Relaxed point defects in Al17K15Se32 (P1)

Each is one defect in a periodic cell, named by the atoms that it adds and removes. Nearby atoms may have rearranged, and its site needn't be the most stable one. Unless it was free, the lattice is the bulk crystal's, which may come from another functional.

One Al vacancy (Al16K15Se32), relaxed in r2SCAN:
63
Lattice="-0.0183 -11.4342 0.0034 -11.4923 -0.0183 0.0005 -11.51 -11.4487 -12.8146" pbc="T T T"
Al -20.132 -20.028 -12.804
Al -14.406 -20.02 -12.808
K -17.264 -17.174 -12.807
K -11.519 -17.165 -12.807
Al -20.124 -14.328 -12.809
Al -14.397 -14.32 -12.805
K -17.257 -11.457 -12.808
Se -18.324 -20.022 -11.194
Se -10.442 -19.944 -11.216
Se -14.408 -18.215 -11.194
Se -20.122 -16.134 -11.195
Se -12.596 -14.386 -11.216
Se -16.206 -14.327 -11.195
Se -20.052 -12.53 -11.215
Se -14.46 -10.384 -11.218
K -11.51 -11.448 -10.143
Al -8.655 -19.99 -9.609
K -17.266 -17.175 -9.597
K -11.519 -17.166 -9.6
Al -20.105 -14.314 -9.604
Al -14.383 -14.342 -9.609
K -17.256 -11.458 -9.602
Al -14.408 -8.601 -9.606
Se -8.648 -18.199 -7.984
Se -14.39 -16.134 -7.984
Se -18.311 -14.319 -7.984
Se -10.436 -14.294 -8.019
Se -14.377 -12.522 -8.019
Se -8.643 -10.377 -8.023
Se -16.202 -8.598 -7.986
Se -12.584 -8.605 -8.021
Al -14.386 -14.31 -6.396
Al -8.645 -14.3 -6.4
K -11.509 -11.45 -6.399
K -5.765 -11.44 -6.4
Al -14.376 -8.599 -6.402
Al -8.634 -8.589 -6.4
K -11.501 -5.732 -6.401
K -5.754 -5.724 -6.402
Se -12.594 -14.301 -4.777
Se -4.72 -14.297 -4.813
Se -8.65 -12.512 -4.777
Se -14.371 -10.388 -4.78
Se -10.425 -8.599 -4.78
Se -6.808 -8.585 -4.816
Se -14.376 -6.776 -4.814
Se -8.625 -4.69 -4.816
K -5.764 -11.441 -3.198
Al -8.602 -8.593 -3.195
Al -2.881 -8.549 -3.191
K -11.501 -5.734 -3.199
K -5.755 -5.725 -3.202
Al -8.629 -2.899 -3.191
Al -2.907 -2.857 -3.197
K -11.51 -11.451 -2.655
Se -2.972 -12.507 -1.581
Se -8.556 -10.378 -1.584
Se -4.704 -8.568 -1.604
Se -12.587 -8.517 -1.583
Se -8.616 -6.774 -1.604
Se -2.894 -4.676 -1.606
Se -10.416 -2.951 -1.584
Se -6.806 -2.881 -1.605
